Relaxed structures: Pa-3 CoS2(100) on Fm-3m YSe(100)

1 cell of CoS2(100) on 2 of YSe(100), with [001] along [001]; the film is strained by +4.3% and +4.3% in the plane and −4.7% along its normal. The learned potential PET-MAD placed the film on the substrate, for up to three pairs of terminations. DFT then relaxed up to 6 Å on each side of the interface, with the rest of the substrate held and the rest of the film rigid, and the same atoms of each slab alone.

The interface (10 Co, 20 S, 10 Se and 10 Y atoms), relaxed in r2SCAN+rVV10:
50
Lattice="4.0599 4.0599 0 -4.0599 4.0599 0 0 0 40.32" pbc="T T F"
Se -2.03 6.088 7.159
Se 2.03 6.088 7.159
Y 0 4.057 7.556
Y 0 8.117 7.556
Y -2.03 6.083 10.133
Y 2.03 6.083 10.133
Se -0.001 4.055 10.279
Se -0.001 8.115 10.279
Y 0 0 13.07
Se -2.03 2.03 13.07
Se 2.03 2.03 13.07
Y 0 4.06 13.07
Y -2.031 2.072 15.937
Se 0.003 0.051 15.98
Y 2.031 2.087 16.014
Se -0.005 4.109 16.043
Se -2.087 2.155 18.681
Se 2.065 2.151 18.922
Y 0.007 4.178 19.25
Y -0.121 0.262 20.255
S -0.354 2.651 21.354
S 0.692 5.41 21.645
Co -2.277 3.234 22.337
Co 1.692 3.281 22.253
S 3.79 4.156 22.839
S -1.246 5.276 22.815
S 0.815 3.248 24.368
S 1.735 6.382 24.402
Co -0.335 1.21 24.927
Co -0.354 5.244 24.952
S 2.542 3.209 25.56
S -2.376 4.082 25.554
S -0.358 2.071 27.069
S 0.532 5.24 27.069
Co -2.388 3.21 27.644
Co 1.672 3.21 27.644
S 3.702 4.35 28.219
S -1.248 5.24 28.219
S 0.781 3.21 29.691
S 1.672 6.38 29.691
Co -0.358 1.18 30.266
Co -0.358 5.24 30.266
S 2.562 3.21 30.841
S -2.388 4.101 30.841
S -0.358 2.071 32.313
S 0.532 5.24 32.313
Co -2.388 3.21 32.888
Co 1.672 3.21 32.888
S 3.702 4.35 33.463
S -1.248 5.24 33.463

The strained slab of Pa-3 CoS2(100) alone (10 Co and 20 S atoms), relaxed in r2SCAN+rVV10:
30
Lattice="4.0599 4.0599 0 -4.0599 4.0599 0 0 0 25.6" pbc="T T F"
S -0.271 2.706 6.811
S 0.674 5.821 6.812
Co -2.28 3.686 7.494
Co 1.654 3.812 7.494
S -0.298 0.878 7.892
S -1.154 5.795 7.892
S -2.333 2.863 9.565
S 0.831 3.76 9.565
Co -0.317 1.717 10.122
Co -0.316 5.775 10.122
S 2.588 3.741 10.706
S -2.351 4.62 10.706
S -0.312 2.611 12.225
S 0.579 5.78 12.225
Co -2.342 3.75 12.8
Co 1.718 3.75 12.8
S -0.312 0.83 13.375
S -1.202 5.78 13.375
S -2.342 2.86 14.847
S 0.828 3.75 14.847
Co -0.312 1.72 15.422
Co -0.312 5.78 15.422
S 2.608 3.75 15.997
S -2.342 4.641 15.997
S -0.312 2.611 17.468
S 0.579 5.78 17.468
Co -2.342 3.75 18.044
Co 1.718 3.75 18.044
S -0.312 0.83 18.619
S -1.202 5.78 18.619
